Relaxed structures: Ti2Pt3

In Ti2Pt3, every Ti atom was replaced by Zr, Hf or Ta. Each began in the structure of Ti2Pt3, and the atoms and the lattice relaxed within its symmetry.

Ti2Pt3 (Cmcm), relaxed in SOGGA (VASP):
{"group": "Cmcm", "cell": {"a": 13.979, "b": 4.727, "c": 4.567}, "sites": [["Pt", "4c", 0, 0.306, 0.25], ["Pt", "8g", 0.1951, 0.2979, 0.25], ["Ti", "8g", 0.1077, 0.2155, 0.75]]}

Zr2Pt3 (Cmcm), relaxed in PBEsol (VASP):
{"group": "Cmcm", "cell": {"a": 14.586, "b": 4.941, "c": 4.868}, "sites": [["Pt", "4c", 0, 0.2953, 0.25], ["Pt", "8g", 0.1961, 0.2744, 0.25], ["Zr", "8g", 0.1101, 0.2333, 0.75]]}

Zr2Pt3 (Cmcm), relaxed in SOGGA (VASP):
{"group": "Cmcm", "cell": {"a": 14.533, "b": 4.929, "c": 4.843}, "sites": [["Pt", "4c", 0, 0.2977, 0.25], ["Pt", "8g", 0.1967, 0.2792, 0.25], ["Zr", "8g", 0.1098, 0.2303, 0.75]]}

Hf2Pt3 (Cmcm), relaxed in PBEsol (VASP):
{"group": "Cmcm", "cell": {"a": 14.525, "b": 4.886, "c": 4.84}, "sites": [["Hf", "8g", 0.1101, 0.2353, 0.75], ["Pt", "4c", 0, 0.2888, 0.25], ["Pt", "8g", 0.1952, 0.2702, 0.25]]}

Hf2Pt3 (Cmcm), relaxed in SOGGA (VASP):
{"group": "Cmcm", "cell": {"a": 14.478, "b": 4.874, "c": 4.818}, "sites": [["Hf", "8g", 0.1098, 0.2326, 0.75], ["Pt", "4c", 0, 0.291, 0.25], ["Pt", "8g", 0.1957, 0.2745, 0.25]]}

Ta2Pt3 (Cmcm), relaxed in PBEsol (VASP):
{"group": "Cmcm", "cell": {"a": 14.095, "b": 4.89, "c": 4.615}, "sites": [["Pt", "4c", 0, 0.3216, 0.25], ["Pt", "8g", 0.1976, 0.3115, 0.25], ["Ta", "8g", 0.1062, 0.1953, 0.75]]}

Ta2Pt3 (Cmcm), relaxed in SOGGA (VASP):
{"group": "Cmcm", "cell": {"a": 14.048, "b": 4.878, "c": 4.597}, "sites": [["Pt", "4c", 0, 0.322, 0.25], ["Pt", "8g", 0.1979, 0.313, 0.25], ["Ta", "8g", 0.106, 0.1944, 0.75]]}

Hf2Pt3 (Cmcm), held on the lattice of Ti2Pt3, relaxed in r2SCAN (VASP):
{"group": "Cmcm", "cell": {"a": 14.195, "b": 4.751, "c": 4.634}, "sites": [["Hf", "8g", 0.1081, 0.223, 0.75], ["Pt", "4c", 0, 0.2961, 0.25], ["Pt", "8g", 0.1965, 0.2862, 0.25]]}

Hf2Pt3 (Cmcm), held on the lattice of Ti2Pt3, relaxed in PBEsol (VASP):
{"group": "Cmcm", "cell": {"a": 14.034, "b": 4.736, "c": 4.589}, "sites": [["Hf", "8g", 0.1074, 0.2173, 0.75], ["Pt", "4c", 0, 0.3004, 0.25], ["Pt", "8g", 0.1974, 0.2932, 0.25]]}

Hf2Pt3 (Cmcm), held on the lattice of Ti2Pt3, relaxed in SOGGA (VASP):
{"group": "Cmcm", "cell": {"a": 13.979, "b": 4.727, "c": 4.567}, "sites": [["Hf", "8g", 0.1071, 0.2148, 0.75], ["Pt", "4c", 0, 0.3029, 0.25], ["Pt", "8g", 0.1979, 0.2965, 0.25]]}
